Relaxed structures: In0.875Ga0.125As/In0.625Al0.1875Ga0.1875As0.875P0.125 on GaSb(001)

Each layer is strained to the substrate's lattice, and an alloy is one quasirandom cell.

Bulk In0.625Al0.1875Ga0.1875As0.875P0.125, strained in its (001) plane (3 Al, 14 As, 3 Ga, 10 In and 2 P atoms), relaxed in r2SCAN+rVV10:
32
Lattice="8.6394 0 0 0 8.6394 0 0 0 11.3254" pbc="T T T"
Al 4.294 8.602 0.642
In 0.044 4.365 0.671
In 4.29 4.35 0.66
In 0.031 8.6 0.651
As 6.375 8.634 1.987
As 6.47 4.324 2.114
As 2.269 8.524 2.105
As 2.187 4.433 2.23
In 6.434 2.119 3.546
In 2.202 2.129 3.565
Ga 2.245 6.512 3.587
In 6.4 6.522 3.565
As 0.102 6.491 4.87
As 8.629 2.165 4.997
P 4.214 6.578 4.995
As 4.327 2.065 5.126
In 4.32 4.406 6.428
In 0.034 8.603 6.419
Al 4.282 8.553 6.389
In 8.635 4.374 6.453
As 6.374 8.515 7.743
P 6.46 4.435 7.853
As 2.263 8.632 7.858
As 2.178 4.323 7.965
Ga 6.445 6.461 9.143
Al 2.195 2.129 9.202
In 6.434 2.166 9.154
Ga 2.191 6.507 9.199
As 8.629 6.484 10.416
As 0.098 2.16 10.516
As 4.328 6.562 10.526
As 4.211 2.066 10.629

A superlattice of the two layers (4 Al, 45 As, 7 Ga, 37 In and 3 P atoms), relaxed in r2SCAN:
96
Lattice="8.6394 0 0 0 8.6394 0 0 0 34.8415" pbc="T T T"
In 0.021 4.338 0.704
Ga 4.283 4.384 0.716
In 4.288 8.576 0.726
In 0.025 8.614 0.751
As 6.375 4.353 2.088
As 2.251 4.321 2.158
As 6.469 8.619 2.192
As 2.164 0.008 2.264
In 6.448 2.191 3.631
In 2.185 2.191 3.738
In 2.171 6.457 3.703
In 6.461 6.459 3.679
As 4.357 2.163 5.235
As 8.598 2.171 5.183
As 4.324 6.481 5.203
As 8.628 6.472 5.175
In 4.347 4.341 6.716
In 8.606 4.334 6.698
In 4.345 8.622 6.724
In 8.605 8.627 6.708
As 2.16 0.006 8.192
As 2.153 4.319 8.155
As 6.481 4.418 8.258
As 6.468 8.538 8.293
In 2.177 2.184 9.677
In 6.465 2.179 9.678
In 2.171 6.461 9.673
Ga 6.462 6.454 9.682
As 0 2.173 11.142
As 4.417 6.383 11.125
As 8.535 6.467 11.055
As 4.323 2.261 11.208
Ga 4.348 4.336 12.575
In 8.612 4.342 12.622
In 4.349 8.624 12.575
In 8.611 8.618 12.574
As 2.282 4.343 13.975
As 6.357 4.313 14.046
As 2.16 8.625 14.029
As 6.482 0.016 14.102
In 2.198 2.171 15.502
In 2.207 6.476 15.532
In 6.442 2.172 15.611
In 6.436 6.477 15.558
As 0.038 2.202 17.03
As 0.011 6.446 16.983
As 4.279 2.063 17.132
As 4.312 6.585 17.109
In 4.299 4.337 18.508
In 0.041 8.618 18.468
Al 4.296 8.629 18.507
In 0.037 4.353 18.568
As 6.389 0.002 19.831
As 6.459 4.328 19.988
As 2.265 8.546 19.951
As 2.2 4.424 20.084
In 2.204 2.132 21.429
In 6.438 2.116 21.402
Ga 2.248 6.518 21.423
In 6.401 6.535 21.416
As 0.108 6.492 22.713
P 4.213 6.583 22.84
As 8.63 2.171 22.851
As 4.331 2.067 22.98
Al 4.283 8.555 24.23
In 4.322 4.409 24.278
In 8.638 4.38 24.302
In 0.039 8.603 24.261
As 6.375 8.516 25.574
P 6.465 4.436 25.702
As 2.269 8.632 25.692
As 2.179 4.321 25.817
Al 2.199 2.117 27.044
In 6.438 2.157 26.993
Ga 2.194 6.515 27.037
Ga 6.445 6.47 26.978
As 8.63 6.506 28.245
As 0.101 2.129 28.355
As 4.332 6.565 28.359
As 4.215 2.054 28.467
In 4.289 4.349 29.805
In 0.048 4.364 29.774
Al 4.302 8.592 29.81
In 0.03 8.588 29.858
As 6.491 4.32 31.218
As 6.356 8.619 31.191
As 2.166 4.43 31.34
As 2.297 8.5 31.29
In 2.205 2.144 32.682
In 6.432 2.154 32.69
In 6.398 6.465 32.726
Ga 2.248 6.462 32.752
As 0.1 6.497 34.034
As 0.002 2.134 34.108
As 4.313 2.258 34.246
P 4.219 6.376 34.164
